Relaxed crystal structures

TlAuS2 (P4bm), relaxed in r2SCAN+rVV10:
{"group": "P4bm", "cell": {"a": 7.456, "c": 3.492}, "sites": [["Tl", "2a", 0, 0, 0.08], ["Au", "2b", 0, 0.5, 0.0378], ["S", "4c", 0.151, 0.651, 0.5379]]}

TlAuS2 (C2/m), relaxed in r2SCAN:
{"group": "C2/m", "cell": {"a": 9.281, "b": 3.54, "c": 7.643, "beta": 117.98}, "sites": [["Au", "2a", 0, 0, 0], ["Tl", "2c", 0, 0, 0.5], ["S", "4i", 0.6141, 0, 0.2292]]}

TlAuS2 (Pnnm), relaxed in r2SCAN:
{"group": "Pnnm", "cell": {"a": 7.589, "b": 7.934, "c": 3.526}, "sites": [["Tl", "2a", 0, 0, 0], ["Au", "2d", 0, 0.5, 0.5], ["S", "4g", 0.161, 0.3743, 0]]}

BiAuS2 (R-3m), relaxed in r2SCAN:
{"group": "R-3m", "cell": {"a": 4.219, "c": 22.263}, "sites": [["Bi", "3a", 0, 0, 0], ["Au", "3b", 0, 0, 0.5], ["S", "6c", 0, 0, 0.398]]}

TlAuS2 (P21/c), relaxed in r2SCAN+rVV10:
{"group": "P2_1/c", "cell": {"a": 7.814, "b": 7.466, "c": 6.695, "beta": 95.3}, "sites": [["Au", "4e", 0.1842, 0.136, 0.9955], ["Tl", "4e", 0.2886, 0.8535, 0.4861], ["S", "4e", -0.006, 0.0425, 0.2272], ["S", "4e", 0.3637, 0.2942, 0.2387]]}

TlAuS2 (Imma), relaxed in r2SCAN:
{"group": "Imma", "cell": {"a": 13.026, "b": 6.583, "c": 4.315}, "sites": [["Tl", "4e", 0, 0.25, 0.9133], ["Au", "4c", 0.25, 0.25, 0.25], ["S", "8f", 0.353, 0, 0]]}

TlAuS2 (P21/c), relaxed in r2SCAN+rVV10:
{"group": "P2_1/c", "cell": {"a": 8.327, "b": 7.42, "c": 6.786, "beta": 111.31}, "sites": [["Au", "4e", 0.1828, 0.1379, 0.0953], ["Tl", "4e", 0.298, 0.8786, 0.6815], ["S", "4e", 0.9876, 0.0363, 0.7676], ["S", "4e", 0.3658, 0.2722, 0.939]]}

TlAuS2 (P21/c), relaxed in r2SCAN:
{"group": "P2_1/c", "cell": {"a": 8.412, "b": 7.717, "c": 6.807, "beta": 111.29}, "sites": [["Au", "4e", 0.1773, 0.1384, 0.0927], ["Tl", "4e", 0.3036, 0.8936, 0.6774], ["S", "4e", 0.9896, 0.0301, 0.7688], ["S", "4e", 0.357, 0.2692, 0.9346]]}

TlAuS2 (P2/c), relaxed in r2SCAN+rVV10:
{"group": "P2/c", "cell": {"a": 4.438, "b": 4.793, "c": 9.992, "beta": 107.7}, "sites": [["Au", "2a", 0, 0, 0], ["Tl", "2f", 0.5, 0.8016, 0.25], ["S", "4g", 0.8356, 0.2933, 0.1498]]}

TlAuS2 (Cmcm), relaxed in r2SCAN+rVV10:
{"group": "Cmcm", "cell": {"a": 6.937, "b": 10.58, "c": 6.132}, "sites": [["Au", "4a", 0, 0, 0], ["Tl", "4c", 0, 0.3457, 0.25], ["S", "8g", 0.2305, 0.0785, 0.25]]}
